Relaxed structures: Pm-3m RuAl(100) on Pnma SrSnO3(010)

4 cells of RuAl(100) on 1 of SrSnO3(010), with [001] along [001]; the film is strained by −4.0% and −4.0% in the plane and +4.4% along its normal. The learned potential PET-MAD placed the film on the substrate, for up to three pairs of terminations. DFT then relaxed up to 6 Å on each side of the interface, with the rest of the substrate held and the rest of the film rigid, and the same atoms of each slab alone.

The interface (16 Al, 30 O, 16 Ru, 10 Sn and 10 Sr atoms), relaxed in r2SCAN+rVV10:
82
Lattice="5.7181 0 0 0 5.7189 0 0 0 44.8" pbc="T T F"
O 0.296 0.087 6.98
O 2.564 2.946 6.981
Sr 0.093 2.667 7.156
Sr 2.773 5.524 7.156
O 4.036 1.17 8.78
O 4.541 4.031 8.777
Sn 2.87 2.846 8.994
Sn 5.71 5.705 8.993
O 1.186 1.665 9.273
O 1.673 4.523 9.271
O 3.232 2.777 11.023
O 5.347 5.635 11.023
Sr 2.837 0.162 11.051
Sr 0.023 3.024 11.05
O 1.242 1.615 12.762
O 1.617 4.475 12.762
Sn 0 0 13.045
Sn 2.859 2.859 13.045
O 4.101 1.244 13.327
O 4.476 4.103 13.327
O 0.38 0.071 15.065
Sr 5.689 2.712 15.065
O 2.479 2.93 15.065
Sr 2.888 5.571 15.065
O 4.101 1.244 16.803
O 4.476 4.103 16.803
Sn 0 0 17.085
Sn 2.859 2.859 17.085
O 1.242 1.615 17.367
O 1.617 4.475 17.367
Sr 2.83 0.148 19.105
O 3.24 2.789 19.105
Sr 0.029 3.007 19.105
O 5.338 5.648 19.105
O 1.222 1.635 20.881
O 1.637 4.494 20.881
Sn 5.703 0.001 21.122
Sn 2.874 2.86 21.122
O 4.068 1.208 21.367
O 4.509 4.068 21.366
O 0.284 0.034 23.139
Sr 0.022 2.764 23.149
O 2.575 2.894 23.139
Sr 2.838 5.623 23.149
O 4.216 1.339 24.867
O 4.362 4.197 24.867
O 1.337 1.504 25.13
O 1.524 4.365 25.131
Sn 2.873 2.837 25.179
Sn 5.705 5.696 25.178
Ru 1.421 1.445 27.245
Ru 4.282 1.422 27.165
Ru 1.447 4.305 27.246
Ru 4.303 4.281 27.166
Al 2.883 0.004 28.718
Al 5.712 0.002 28.742
Al 2.873 2.861 28.742
Al 5.703 2.864 28.718
Ru 1.434 1.431 30.255
Ru 4.294 1.433 30.255
Ru 1.433 4.291 30.255
Ru 4.292 4.292 30.255
Al 0.001 0.002 31.816
Al 2.866 0.003 31.815
Al 0.001 2.862 31.815
Al 2.866 2.861 31.815
Ru 1.433 1.432 33.345
Ru 4.293 1.432 33.345
Ru 1.433 4.291 33.345
Ru 4.293 4.291 33.345
Al 0.005 0.002 34.864
Al 2.864 0.002 34.864
Al 0.005 2.861 34.864
Al 2.864 2.861 34.864
Ru 1.434 1.431 36.42
Ru 4.293 1.431 36.42
Ru 1.434 4.291 36.42
Ru 4.293 4.291 36.42
Al 0.005 0.004 37.805
Al 2.864 0.004 37.805
Al 0.005 2.864 37.805
Al 2.864 2.864 37.805

The strained slab of Pm-3m RuAl(100) alone (16 Al and 16 Ru atoms), relaxed in r2SCAN+rVV10:
32
Lattice="5.7181 0 0 0 5.7189 0 0 0 24" pbc="T T F"
Ru 1.317 1.529 6.728
Ru 4.408 1.533 6.727
Ru 1.335 4.173 6.73
Ru 4.392 4.175 6.729
Al 2.863 5.715 8.078
Al 2.863 2.85 8.249
Al 0.004 5.708 8.249
Al 0.004 2.857 8.367
Ru 1.454 1.401 9.754
Ru 4.272 1.402 9.755
Ru 1.456 4.304 9.756
Ru 4.27 4.304 9.756
Al 0.004 2.853 11.29
Al 2.863 2.852 11.313
Al 0.004 5.712 11.313
Al 2.863 5.713 11.337
Ru 1.433 1.423 12.829
Ru 4.292 1.423 12.829
Ru 1.433 4.282 12.829
Ru 4.292 4.282 12.829
Al 0.005 2.853 14.348
Al 2.864 2.853 14.348
Al 0.005 5.712 14.348
Al 2.864 5.712 14.348
Ru 1.434 1.422 15.904
Ru 4.293 1.422 15.904
Ru 1.434 4.282 15.904
Ru 4.293 4.282 15.904
Al 0.005 2.855 17.29
Al 2.864 2.855 17.29
Al 0.005 5.715 17.29
Al 2.864 5.715 17.29

The interface (16 Al, 30 O, 16 Ru, 10 Sn and 10 Sr atoms), relaxed in r2SCAN+rVV10:
82
Lattice="5.7181 0 0 0 5.7189 0 0 0 44.8" pbc="T T F"
O 0.296 0.087 7.013
O 2.564 2.946 7.014
Sr 0.093 2.667 7.189
Sr 2.773 5.524 7.189
O 4.036 1.17 8.813
O 4.541 4.031 8.81
Sn 2.87 2.846 9.027
Sn 5.71 5.705 9.026
O 1.186 1.665 9.306
O 1.673 4.523 9.305
Sr 2.837 0.162 11.084
O 3.232 2.777 11.056
Sr 0.023 3.024 11.084
O 5.347 5.635 11.056
O 1.242 1.615 12.796
O 1.617 4.475 12.796
Sn 0 0 13.078
Sn 2.859 2.859 13.078
O 4.101 1.244 13.36
O 4.476 4.103 13.36
O 0.38 0.071 15.098
Sr 5.689 2.712 15.098
O 2.479 2.93 15.098
Sr 2.888 5.571 15.098
O 4.101 1.244 16.836
O 4.476 4.103 16.836
Sn 0 0 17.118
Sn 2.859 2.859 17.118
O 1.242 1.615 17.4
O 1.617 4.475 17.4
Sr 2.83 0.148 19.138
O 3.24 2.789 19.138
Sr 0.029 3.007 19.138
O 5.338 5.648 19.138
O 1.209 1.661 20.947
O 1.651 4.521 20.947
Sn 5.705 0.012 21.148
Sn 2.873 2.871 21.148
O 4.08 1.233 21.468
O 4.499 4.092 21.468
O 0.307 0.053 23.188
Sr 0.005 2.753 23.197
O 2.554 2.913 23.188
Sr 2.857 5.613 23.197
O 4.237 1.358 25.149
O 4.346 4.217 25.149
Sn 2.847 2.837 25.189
Sn 0.017 5.697 25.19
O 1.369 1.475 25.362
O 1.496 4.336 25.363
Al 4.279 1.405 27.202
Al 4.303 4.263 27.202
Al 1.419 1.43 27.254
Al 1.446 4.289 27.254
Ru 2.874 2.847 28.566
Ru 5.71 2.849 28.646
Ru 2.873 5.708 28.646
Ru 5.709 5.707 28.565
Al 1.432 1.419 30.187
Al 4.292 1.419 30.199
Al 1.433 4.278 30.187
Al 4.291 4.278 30.199
Ru 0.004 2.849 31.74
Ru 2.862 2.849 31.722
Ru 0.004 5.708 31.722
Ru 2.861 5.709 31.74
Al 1.433 1.419 33.248
Al 4.292 1.419 33.248
Al 1.433 4.279 33.248
Al 4.292 4.279 33.248
Ru 0.004 2.849 34.785
Ru 2.863 2.849 34.785
Ru 0.004 5.708 34.785
Ru 2.863 5.708 34.785
Al 1.435 1.419 36.322
Al 4.294 1.419 36.322
Al 1.435 4.279 36.322
Al 4.294 4.279 36.322
Ru 0.006 2.849 37.818
Ru 2.865 2.849 37.818
Ru 0.006 5.709 37.818
Ru 2.865 5.709 37.818

The strained slab of Pm-3m RuAl(100) alone (16 Al and 16 Ru atoms), relaxed in r2SCAN+rVV10:
32
Lattice="5.7181 0 0 0 5.7189 0 0 0 24" pbc="T T F"
Al 1.434 1.427 6.731
Al 4.293 1.427 6.731
Al 1.434 4.286 6.731
Al 4.293 4.286 6.731
Ru 0.004 2.856 8.077
Ru 2.864 2.856 8.077
Ru 0.004 5.716 8.077
Ru 2.864 5.716 8.077
Al 1.434 1.427 9.664
Al 4.293 1.427 9.664
Al 1.434 4.286 9.664
Al 4.293 4.286 9.664
Ru 0.004 2.856 11.194
Ru 2.863 2.856 11.194
Ru 0.004 5.716 11.194
Ru 2.863 5.716 11.194
Al 1.434 1.427 12.712
Al 4.293 1.427 12.712
Al 1.434 4.286 12.712
Al 4.293 4.286 12.712
Ru 0.005 2.856 14.249
Ru 2.864 2.856 14.249
Ru 0.005 5.715 14.249
Ru 2.864 5.715 14.249
Al 1.436 1.427 15.787
Al 4.295 1.427 15.787
Al 1.436 4.286 15.787
Al 4.295 4.286 15.787
Ru 0.007 2.857 17.282
Ru 2.866 2.857 17.282
Ru 0.007 5.716 17.282
Ru 2.866 5.716 17.282
